Relaxed surfaces of CdZn2O3 (Cc)

Miller indices refer to the conventional cell with roughly a = 5.9 Å, b = 10.2 Å, c = 5.8 Å, beta = 108.8°. A slab's termination, or an adsorbate's site, needn't be the most stable one. Unless it was free, the lattice is the bulk crystal's, which may come from another functional.

A (010) slab with NO added as an adsorbate (Cd4NO13Zn8, net moment 1 μB), relaxed in r2SCAN with the first 12 atoms held:
26
Lattice="5.7128 0 0 -1.8357 5.4608 0 0 0 22.8269" pbc="T T F"
O 4.744 0.582 5.949
Cd -0.795 2.642 6.124
O 1.085 3.523 6.092
Zn 1.214 5.362 6.272
Zn 0.014 0.011 7.538
O 1.837 0.784 7.487
Zn 1.96 2.759 7.653
O 3.788 3.515 7.803
O 4.85 0.801 9.144
Cd 2.815 0.016 9.33
Zn -0.915 2.753 9.344
O 0.995 3.284 9.334
Cd 5.68 0.009 10.986
Zn 1.927 2.754 10.998
O 3.842 3.277 10.992
O 1.997 0.8 11.182
O 0.909 3.515 12.525
Zn -0.918 2.737 12.656
Zn 2.875 0.023 12.788
O 4.708 0.767 12.836
Zn -1.621 5.369 14.057
O 3.898 3.512 14.225
Cd 1.939 2.696 14.301
O 1.908 0.587 14.374
N -0.19 2.747 15.713
O -0.319 3.333 16.698

A (010) slab with NO added as an adsorbate (Cd4NO13Zn8, net moment 1 μB), relaxed in r2SCAN with the first 12 atoms held:
26
Lattice="5.7128 0 0 -1.8357 5.4608 0 0 0 22.8269" pbc="T T F"
O 4.744 0.582 5.949
Cd -0.795 2.642 6.124
O 1.085 3.523 6.092
Zn 1.214 5.362 6.272
Zn 0.014 0.011 7.538
O 1.837 0.784 7.487
Zn 1.96 2.759 7.653
O 3.788 3.515 7.803
O 4.85 0.801 9.144
Cd 2.815 0.016 9.33
Zn -0.915 2.753 9.344
O 0.995 3.284 9.334
Cd 5.683 0.017 10.993
Zn 1.928 2.76 10.999
O 3.843 3.283 10.993
O 2.001 0.808 11.179
O 0.908 3.525 12.524
Zn -0.917 2.739 12.65
Zn 2.876 0.034 12.788
O 4.718 0.766 12.844
Zn -1.627 5.357 14.097
O 3.886 3.496 14.231
Cd 1.917 2.692 14.298
O 1.908 0.589 14.369
N -0.332 2.685 15.692
O 5.001 1.621 15.961

A (010) slab with NO added as an adsorbate (Cd4NO13Zn8, net moment 1 μB), relaxed in r2SCAN with the first 12 atoms held:
26
Lattice="5.7128 0 0 -1.8357 5.4608 0 0 0 22.8269" pbc="T T F"
O 4.744 0.582 5.949
Cd -0.795 2.642 6.124
O 1.085 3.523 6.092
Zn 1.214 5.362 6.272
Zn 0.014 0.011 7.538
O 1.837 0.784 7.487
Zn 1.96 2.759 7.653
O 3.788 3.515 7.803
O 4.85 0.801 9.144
Cd 2.815 0.016 9.33
Zn -0.915 2.753 9.344
O 0.995 3.284 9.334
Cd 5.665 0.003 10.99
Zn 1.934 2.77 11.003
O 3.854 3.273 10.993
O 1.975 0.813 11.173
O 0.937 3.54 12.54
Zn -0.887 2.745 12.667
Zn 2.852 0.045 12.76
O 4.685 0.767 12.836
Zn -1.692 5.326 14.07
O 3.984 3.488 14.233
O 1.822 0.676 14.323
Cd 2.007 2.776 14.328
O 1.666 4.728 15.825
N 0.697 5.338 16.105

A (010) slab with NO added as an adsorbate (Cd4NO13Zn8, net moment 1 μB), relaxed in r2SCAN with the first 12 atoms held:
26
Lattice="5.7128 0 0 -1.8357 5.4608 0 0 0 22.8269" pbc="T T F"
O 4.744 0.582 5.949
Cd -0.795 2.642 6.124
O 1.085 3.523 6.092
Zn 1.214 5.362 6.272
Zn 0.014 0.011 7.538
O 1.837 0.784 7.487
Zn 1.96 2.759 7.653
O 3.788 3.515 7.803
O 4.85 0.801 9.144
Cd 2.815 0.016 9.33
Zn -0.915 2.753 9.344
O 0.995 3.284 9.334
Cd 5.676 0.018 10.991
Zn 1.934 2.756 11
O 3.849 3.288 10.991
O 1.996 0.802 11.182
O 0.943 3.516 12.546
Zn -0.888 2.769 12.646
Zn 2.873 0.023 12.79
O 4.699 0.799 12.83
Zn -1.629 5.442 14.069
O 3.932 3.575 14.203
Cd 2.033 2.69 14.3
O 1.919 0.603 14.379
N -0.699 2.561 15.829
O 0.284 3.165 16.015
